Relaxed structures from a DFT study of the aqueous equilibrium [Fe(C5H7O2)(H2O)4]²⁺ ⇌ [Fe(C5H7O2)(OH)(H2O)3]⁺ + H⁺; ligand, in any protonation state: acetylacetonate

They can include metastable forms and fragments. Learned potentials proposed many of the starting structures.

A dissolved species (5 C, 1 Fe, 15 H and 6 O atoms, charge +2, sextet), relaxed in B3LYP-D4 in a continuum of water:
27
pbc="F F F"
Fe 0.385 0.605 -1.008
C -0.461 -3.289 0.54
C -0.367 -1.796 0.536
O 0.058 -1.261 -0.554
C -0.732 -1.044 1.667
C -0.688 0.357 1.724
C -1.113 1.099 2.951
O -0.289 1.085 0.737
H -1.128 -3.609 -0.277
H -0.832 -3.677 1.496
H 0.536 -3.711 0.328
H -1.083 -1.581 2.547
H -1.94 1.779 2.69
H -1.431 0.421 3.753
H -0.277 1.725 3.301
O -1.474 0.886 -1.914
O 0.829 2.571 -1.605
O 1.067 -0.051 -2.88
O 2.355 0.619 -0.299
H -2.153 1.325 -1.374
H -1.498 1.309 -2.789
H 0.081 3.174 -1.756
H 1.481 3.064 -1.077
H 1.376 -0.97 -2.949
H 1.723 0.501 -3.339
H 3.052 0.394 -0.94
H 2.521 0.074 0.49

A dissolved species (5 C, 1 Fe, 17 H and 7 O atoms, charge +2, sextet), relaxed in B3LYP-D4 in a continuum of water:
30
pbc="F F F"
Fe 1.044 -0.225 0.131
C -1.89 0.826 -2.866
C -1.363 0.423 -1.522
O -0.122 0.116 -1.474
C -2.214 0.378 -0.398
C -1.81 -0.072 0.863
C -2.781 -0.174 1.998
O -0.601 -0.44 1.128
H -2.963 1.047 -2.838
H -1.694 0.017 -3.588
H -1.337 1.714 -3.215
H -3.257 0.655 -0.536
H -3.792 0.132 1.704
H -2.799 -1.213 2.366
H -2.429 0.458 2.83
O 1.638 -2.004 1.296
O 3.039 0.116 -0.453
O 0.862 1.954 0.052
O 1.449 -1.891 -1.282
O 1.864 0.654 2.037
H 1.376 -1.943 2.229
H 2.599 -2.152 1.309
H 3.378 1.027 -0.452
H 3.313 -0.288 -1.293
H 0.884 2.344 -0.838
H 1.545 2.407 0.573
H 0.806 -1.878 -2.011
H 1.371 -2.766 -0.868
H 2.66 0.195 2.353
H 1.224 0.584 2.766

A dissolved species (5 C, 1 Fe, 15 H and 6 O atoms, charge +2, sextet), relaxed in B3LYP-D4 in a continuum of water:
27
pbc="F F F"
Fe -1.106 0.274 0.38
C 1.386 -0.346 -3.04
C 1.023 -0.276 -1.59
O -0.192 0.055 -1.33
C 1.972 -0.562 -0.592
C 1.701 -0.516 0.784
C 2.756 -0.83 1.796
O 0.542 -0.202 1.258
H 1.189 0.634 -3.506
H 2.436 -0.624 -3.19
H 0.731 -1.079 -3.538
H 2.978 -0.836 -0.905
H 2.89 0.043 2.456
H 3.711 -1.091 1.326
H 2.41 -1.664 2.429
O -0.67 2.307 0.598
O -2.791 0.857 -0.731
O -1.81 -1.693 0.407
O -2.221 0.452 2.15
H 0.017 2.538 1.247
H -1.411 2.918 0.747
H -2.627 1.24 -1.611
H -3.439 1.436 -0.295
H -2.721 -1.835 0.094
H -1.255 -2.339 -0.064
H -2.929 -0.189 2.336
H -2.568 1.329 2.385

A dissolved species (5 C, 1 Fe, 15 H and 6 O atoms, charge +2, sextet), relaxed in B3LYP-D4 in a continuum of water:
27
pbc="F F F"
Fe -0.99 -0.264 -0.598
C 3.053 1.029 -1.113
C 1.834 0.569 -0.378
O 0.798 0.328 -1.102
C 1.845 0.416 1.02
C 0.742 -0.017 1.77
C 0.821 -0.165 3.256
O -0.395 -0.311 1.236
H 3.33 0.269 -1.861
H 2.811 1.953 -1.664
H 3.897 1.211 -0.437
H 2.768 0.642 1.552
H 0.577 -1.205 3.527
H 1.813 0.096 3.644
H 0.057 0.479 3.722
O -1.494 -0.159 -2.63
O -0.555 -2.284 -0.897
O -1.737 1.674 -0.371
O -2.941 -0.914 -0.151
H -2.433 -0.045 -2.857
H -0.997 0.466 -3.185
H -1.205 -2.818 -1.386
H -0.324 -2.793 -0.101
H -2.607 1.877 -0.756
H -1.752 2.016 0.54
H -3.242 -1.763 -0.517
H -3.675 -0.286 -0.262

A dissolved species (5 C, 1 Fe, 15 H and 6 O atoms, charge +2, sextet), relaxed in B3LYP-D4 in a continuum of water:
27
pbc="F F F"
Fe -0.387 -0.299 1.139
C -1.122 -0.968 -3.018
C -0.43 -0.422 -1.81
O -0.918 -0.775 -0.673
C 0.688 0.423 -1.934
C 1.393 0.956 -0.845
C 2.587 1.834 -1.046
O 1.065 0.725 0.382
H -2.18 -0.659 -2.995
H -0.656 -0.628 -3.95
H -1.106 -2.07 -2.973
H 1.034 0.669 -2.937
H 2.405 2.805 -0.558
H 2.81 1.988 -2.109
H 3.456 1.377 -0.545
O 0.794 -2.001 1.394
O -1.999 -1.45 1.832
O -1.593 1.41 1.253
O 0.065 0.154 3.139
H 0.743 -2.468 2.246
H 1.74 -1.898 1.192
H -2.401 -1.199 2.681
H -2.734 -1.615 1.215
H -1.652 1.945 0.442
H -2.507 1.277 1.56
H 0.892 -0.198 3.509
H 0.014 1.087 3.409

A dissolved species (5 C, 1 Fe, 15 H and 6 O atoms, charge +2, sextet), relaxed in B3LYP-D4 in a continuum of water:
27
pbc="F F F"
Fe 0.81 -0.47 -0.733
C -3.387 0.216 -0.279
C -1.938 0.224 0.094
O -1.132 -0.284 -0.769
C -1.51 0.755 1.325
C -0.173 0.774 1.747
C 0.215 1.345 3.074
O 0.794 0.306 1.032
H -3.515 0.749 -1.235
H -3.708 -0.826 -0.445
H -4.015 0.678 0.492
H -2.264 1.167 1.994
H 0.931 2.168 2.914
H -0.653 1.712 3.634
H 0.737 0.571 3.66
O 0.662 -1.262 -2.667
O 1.158 1.407 -1.589
O 0.737 -2.423 -0.002
O 2.897 -0.73 -0.793
H 1.319 -3.086 -0.411
H 1.791 1.464 -2.326
H -0.093 -0.981 -3.212
H 3.407 -0.207 -1.434
H 1.396 2.116 -0.967
H 0.838 -2.522 0.96
H 1.448 -1.224 -3.239
H 3.251 -1.635 -0.826

A dissolved species with 12 outer waters (5 C, 1 Fe, 39 H and 18 O atoms, charge +2, sextet), relaxed in B3LYP-D4 in a continuum of water:
63
pbc="F F F"
Fe 0.832 0.262 -0.392
C 4.901 1.64 -0.607
C 3.644 1.121 0.02
O 2.597 1.14 -0.726
C 3.64 0.669 1.351
C 2.496 0.276 2.061
C 2.584 -0.065 3.516
O 1.318 0.209 1.537
H 5.123 1.047 -1.51
H 4.735 2.679 -0.936
H 5.755 1.603 0.08
H 4.583 0.695 1.893
H 2.138 -1.058 3.683
H 3.617 -0.052 3.882
H 1.984 0.66 4.091
O 0.423 0.291 -2.415
O 1.685 -1.595 -0.6
O -0.048 2.108 -0.137
O -0.966 -0.669 -0.099
H -0.536 0.542 -2.593
H 0.97 0.96 -2.895
H 1.361 -2.147 -1.37
H 1.595 -2.176 0.213
H -0.26 2.649 -0.944
H -0.787 2.216 0.522
H -1.029 -1.266 0.707
H -1.807 -0.116 -0.131
O -1.258 -2.257 1.983
H -1.424 -1.55 2.638
H -2.127 -2.624 1.674
O -3.43 -3.199 0.646
H -4.088 -2.471 0.605
H -2.966 -3.154 -0.216
O -3.167 0.746 -0.276
H -2.995 1.387 0.448
H -3.931 0.191 0.004
O -0.949 0.252 3.184
H -0.698 0.425 4.104
H -0.102 0.217 2.683
O 1.33 -3.077 1.57
H 0.383 -2.893 1.777
H 1.377 -4.031 1.407
O -0.425 3.469 -2.427
H -0.495 4.436 -2.4
H 0.46 3.266 -2.809
O -5.181 -0.986 0.506
H -5.604 -0.762 1.351
H -5.916 -1.081 -0.122
O -2.038 1.19 -2.804
H -2.518 1.061 -1.955
H -1.708 2.111 -2.765
O 2.005 2.365 -3.154
H 2.645 2.456 -3.876
H 2.514 2.116 -2.354
O -1.849 -2.735 -1.74
H -1.532 -1.927 -1.276
H -2.42 -2.411 -2.453
O 0.764 -3.172 -2.543
H 0.906 -2.808 -3.431
H -0.207 -3.098 -2.385
O -2.017 2.251 1.687
H -2.19 3.078 2.162
H -1.697 1.596 2.36

A dissolved species (5 C, 1 Fe, 14 H and 6 O atoms, charge +1, sextet), relaxed in B3LYP-D4 in a continuum of water:
26
pbc="F F F"
Fe 1.137 -0.364 -0.635
C -2.498 1.75 -1.461
C -1.398 1.156 -0.633
O -0.401 0.676 -1.29
C -1.48 1.152 0.768
C -0.465 0.69 1.624
C -0.623 0.791 3.113
O 0.638 0.177 1.213
H -2.89 0.98 -2.146
H -2.083 2.558 -2.086
H -3.315 2.145 -0.844
H -2.371 1.582 1.224
H -1.573 1.258 3.4
H 0.217 1.373 3.527
H -0.561 -0.22 3.549
O -0.29 -2.048 -0.44
O 1.42 -1.373 -2.498
O 2.418 -1.844 0.294
O 2.503 0.843 -1.007
H 2.758 -1.568 1.161
H 2.307 -1.33 -2.891
H -1.176 -1.775 -0.151
H 3.38 0.498 -1.237
H 1.149 -2.306 -2.532
H 3.201 -2.087 -0.229
H -0.002 -2.714 0.207

A dissolved species (5 C, 1 Fe, 12 H and 5 O atoms, charge +1, sextet), relaxed in B3LYP-D4 in a continuum of water:
23
pbc="F F F"
Fe 0.403 0.445 1.469
C 1.63 -2.043 -1.798
C 0.732 -1.134 -1.016
O 1.201 -0.715 0.108
C -0.535 -0.777 -1.503
C -1.422 0.072 -0.827
C -2.758 0.415 -1.412
O -1.162 0.606 0.318
H 2.579 -1.521 -2.004
H 1.172 -2.363 -2.742
H 1.872 -2.925 -1.184
H -0.846 -1.181 -2.465
H -3.55 0.101 -0.712
H -2.835 1.509 -1.518
H -2.917 -0.063 -2.387
O 0.079 -0.651 2.902
O -0.176 2.339 2.196
O 2.317 1.25 1.72
H -0.238 -1.554 2.735
H -1.135 2.497 2.213
H 0.159 2.596 3.073
H 2.419 2.217 1.685
H 3.012 0.881 1.149

A dissolved species (5 C, 1 Fe, 14 H and 6 O atoms, charge +1, sextet), relaxed in B3LYP-D4 in a continuum of water:
26
pbc="F F F"
Fe 1.194 -0.308 -0.628
C -2.457 1.772 -1.471
C -1.36 1.18 -0.637
O -0.354 0.711 -1.29
C -1.456 1.163 0.763
C -0.445 0.7 1.625
C -0.62 0.783 3.113
O 0.667 0.203 1.22
H -2.839 1.004 -2.163
H -2.041 2.585 -2.089
H -3.28 2.159 -0.859
H -2.354 1.581 1.214
H 0.209 1.368 3.543
H -0.556 -0.232 3.538
H -1.578 1.239 3.394
O -0.216 -2.021 -0.465
O 1.503 -1.289 -2.502
O 2.547 -1.731 0.272
O 2.531 0.937 -0.982
H 2.606 -2.592 -0.175
H 2.399 -1.254 -2.874
H -1.126 -1.751 -0.255
H 3.426 0.607 -1.159
H 1.216 -2.215 -2.559
H 2.358 -1.932 1.205
H 0.023 -2.666 0.221

A dissolved species (5 C, 1 Fe, 14 H and 6 O atoms, charge +1, sextet), relaxed in B3LYP-D4 in a continuum of water:
26
pbc="F F F"
Fe 0.668 0.982 -0.861
C 1.867 -2.261 1.702
C 0.918 -1.336 0.998
O 1.466 -0.441 0.251
C -0.467 -1.472 1.168
C -1.43 -0.653 0.545
C -2.892 -0.89 0.789
O -1.138 0.312 -0.243
H 1.345 -3 2.322
H 2.55 -1.667 2.332
H 2.488 -2.78 0.953
H -0.822 -2.266 1.823
H -3.341 0.027 1.206
H -3.391 -1.085 -0.175
H -3.071 -1.73 1.472
O 2.259 1.702 -1.508
O 0.573 2.315 0.821
O -0.477 2.419 -1.984
O 0.419 -0.353 -2.518
H 3.096 1.332 -1.186
H 0.962 3.194 0.676
H -0.322 2.473 1.166
H -0.092 3.31 -2.034
H -1.393 2.541 -1.685
H -0.492 -0.663 -2.653
H 0.715 -0.009 -3.377

A dissolved species (5 C, 1 Fe, 16 H and 7 O atoms, charge +1, sextet), relaxed in B3LYP-D4 in a continuum of water:
29
pbc="F F F"
Fe -1.6 0.246 -0.728
C 3.884 -0.852 0.056
C 2.389 -0.649 0.048
O 1.865 -0.276 -1.041
C 1.678 -0.875 1.268
C 0.303 -0.867 1.477
C -0.258 -1.096 2.853
O -0.583 -0.708 0.548
H 4.376 0.067 -0.303
H 4.134 -1.652 -0.661
H 4.277 -1.119 1.046
H 2.289 -1.1 2.142
H -0.877 -0.228 3.135
H -0.923 -1.975 2.834
H 0.528 -1.246 3.604
O -2.353 1.48 -2.315
O -3.176 -0.74 -0.85
O -0.477 -0.788 -2.211
O 0.033 1.705 -0.712
O -2.411 1.62 0.701
H -2.142 2.428 -2.287
H 0.457 -0.73 -1.875
H 0.843 1.154 -0.843
H -3.225 -1.536 -0.298
H -3.317 1.425 -2.427
H -3.346 1.849 0.571
H 0.051 2.382 -1.406
H -0.483 -0.384 -3.094
H -1.935 2.465 0.768

A dissolved species (5 C, 1 Fe, 12 H and 5 O atoms, charge +1, sextet), relaxed in B3LYP-D4 in a continuum of water:
23
pbc="F F F"
Fe 0.097 -1.327 -0.868
C -1.873 0.521 2.451
C -0.991 0.437 1.243
O -0.891 -0.731 0.706
C -0.33 1.572 0.753
C 0.518 1.561 -0.365
C 1.195 2.814 -0.831
O 0.769 0.501 -1.052
H -2.888 0.186 2.18
H -1.498 -0.174 3.22
H -1.916 1.537 2.861
H -0.48 2.517 1.273
H 0.939 3.678 -0.206
H 2.286 2.658 -0.821
H 0.905 3.012 -1.876
O 0.141 -3.191 0.116
O 1.983 -1.967 -1.517
O -1.037 -1.583 -2.284
H 2.582 -1.264 -1.822
H -1.657 -0.872 -2.516
H -0.618 -3.372 0.697
H 0.263 -3.987 -0.429
H 2.503 -2.526 -0.913

A dissolved species (5 C, 1 Fe, 14 H and 6 O atoms, charge +1, sextet), relaxed in B3LYP-D4 in a continuum of water:
26
pbc="F F F"
Fe 0.529 0.591 -1.04
C 1.389 -2.135 2.165
C 0.56 -1.381 1.168
O 1.215 -0.708 0.292
C -0.843 -1.445 1.216
C -1.7 -0.826 0.292
C -3.186 -1.013 0.386
O -1.291 -0.089 -0.679
H 0.773 -2.707 2.87
H 2.02 -1.422 2.721
H 2.068 -2.818 1.629
H -1.296 -2.053 1.997
H -3.666 -0.028 0.505
H -3.556 -1.441 -0.56
H -3.47 -1.664 1.222
O 2.446 1.581 -0.865
O 0.114 1.967 0.624
O -0.176 2.272 -2.174
O 0.912 -0.324 -2.615
H 3.151 1.002 -0.527
H 2.787 1.947 -1.698
H 0.658 2.771 0.644
H -0.807 2.27 0.684
H 0.131 2.32 -3.095
H -0.053 3.16 -1.799
H 1.288 0.17 -3.361

A dissolved species (5 C, 1 Fe, 12 H and 5 O atoms, charge +1, sextet), relaxed in B3LYP-D4 in a continuum of water:
23
pbc="F F F"
Fe 1.209 -0.918 0.393
C -3.047 -0.562 0.684
C -1.663 -0.23 0.216
O -0.719 -0.954 0.711
C -1.443 0.807 -0.703
C -0.176 1.171 -1.182
C -0.017 2.29 -2.166
O 0.913 0.585 -0.821
H -3.267 -1.614 0.436
H -3.087 -0.473 1.782
H -3.803 0.09 0.231
H -2.307 1.36 -1.067
H 0.478 1.905 -3.072
H 0.647 3.057 -1.735
H -0.98 2.743 -2.435
O 1.334 -1.912 2.247
O 1.791 -2.289 -0.675
O 2.81 0.211 1.121
H 0.719 -1.612 2.938
H 3.532 -0.262 1.569
H 1.642 -2.233 -1.633
H 2.206 -1.98 2.673
H 3.228 0.822 0.49

A dissolved species (5 C, 1 Fe, 14 H and 6 O atoms, charge +1, sextet), relaxed in B3LYP-D4 in a continuum of water:
26
pbc="F F F"
Fe 1.128 0.349 0.835
C -0.711 2.16 -2.591
C -0.531 1.155 -1.492
O 0.464 1.37 -0.7
C -1.405 0.069 -1.369
C -1.32 -0.92 -0.366
C -2.321 -2.038 -0.328
O -0.422 -0.936 0.545
H -1.573 1.926 -3.228
H -0.838 3.161 -2.149
H 0.204 2.191 -3.206
H -2.212 -0.016 -2.095
H -2.834 -2.029 0.648
H -3.062 -1.963 -1.133
H -1.788 -3 -0.403
O -0.187 1.372 2.184
O 1.561 -1.02 2.456
O 2.589 1.423 1.241
O 2.246 -0.95 -0.462
H -0.986 0.872 2.424
H 0.212 1.657 3.022
H 1.132 -1.888 2.364
H 2.504 -1.205 2.601
H 3.158 1.211 1.997
H 3.159 -1.135 -0.183
H 1.834 -1.817 -0.614

A dissolved species (5 C, 1 Fe, 14 H and 6 O atoms, charge +1, sextet), relaxed in B3LYP-D4 in a continuum of water:
26
pbc="F F F"
Fe -0.041 -1.405 -0.34
C 0.401 1.987 2.352
C 0.198 1.245 1.062
O 0.187 -0.031 1.143
C 0.034 1.959 -0.143
C -0.16 1.368 -1.397
C -0.326 2.214 -2.625
O -0.211 0.094 -1.591
H -0.396 1.703 3.059
H 1.358 1.673 2.801
H 0.399 3.075 2.214
H 0.06 3.046 -0.096
H -1.294 1.98 -3.097
H -0.277 3.286 -2.399
H 0.46 1.953 -3.352
O -2.139 -1.335 0.112
O 2.099 -1.361 -0.462
O -0.217 -2.785 -1.573
O 0.194 -2.78 1.316
H -2.353 -0.928 0.968
H -2.592 -2.195 0.107
H 2.537 -0.951 0.302
H 2.529 -2.224 -0.587
H -0.139 -3.709 -1.292
H -0.423 -3.53 1.331
H 0.11 -2.351 2.185

A dissolved species with 12 outer waters (5 C, 1 Fe, 38 H and 18 O atoms, charge +1, sextet), relaxed in B3LYP-D4 in a continuum of water:
62
pbc="F F F"
Fe 0.39 -0.489 0.098
C 2.284 -3.959 1.853
C 1.153 -3.043 1.483
O 1.493 -1.955 0.889
C -0.171 -3.39 1.788
C -1.283 -2.571 1.508
C -2.662 -2.999 1.921
O -1.199 -1.445 0.913
H 1.936 -4.866 2.364
H 2.991 -3.418 2.503
H 2.833 -4.239 0.94
H -0.347 -4.336 2.297
H -3.093 -2.232 2.585
H -3.305 -3.049 1.027
H -2.664 -3.97 2.431
O 1.931 0.39 -0.601
O 0.319 0.677 1.862
O -0.919 0.894 -0.781
O -0.042 -1.62 -1.656
H 2.679 -0.205 -0.843
H 0.904 1.471 1.766
H -0.603 1.008 2.04
H -0.697 1.841 -0.622
H -1.882 0.755 -0.581
H -1.024 -1.798 -1.685
H 0.147 -1.085 -2.482
O 3.888 -1.418 -1.445
H 3.291 -2.189 -1.608
H 4.466 -1.699 -0.72
O -3.488 0.382 -0.147
H -3.281 0.56 0.792
H -3.949 1.198 -0.462
O 2.047 2.553 1.021
H 2.274 1.814 0.403
H 2.886 2.902 1.401
O 4.386 3.554 2.097
H 4.451 3.417 3.055
H 4.469 4.514 1.984
O 0.394 -0.163 -3.85
H 1.061 -0.552 -4.435
H 0.792 0.682 -3.525
O 1.426 2.062 -2.611
H 2.255 2.416 -2.967
H 1.689 1.462 -1.852
O -2.363 3.797 0.637
H -1.509 3.788 0.142
H -2.425 4.675 1.042
O 2.052 -3.438 -1.892
H 2.052 -3.765 -2.804
H 1.233 -2.899 -1.815
O -2.245 1.51 2.18
H -2.555 1.659 3.085
H -2.309 2.387 1.728
O -2.73 -1.888 -1.685
H -3.051 -1.12 -1.162
H -3.105 -1.766 -2.571
O 0.062 3.479 -0.608
H 0.473 3.223 -1.463
H 0.777 3.308 0.051
O -4.483 2.84 -0.846
H -4.372 3.062 -1.783
H -3.735 3.289 -0.383
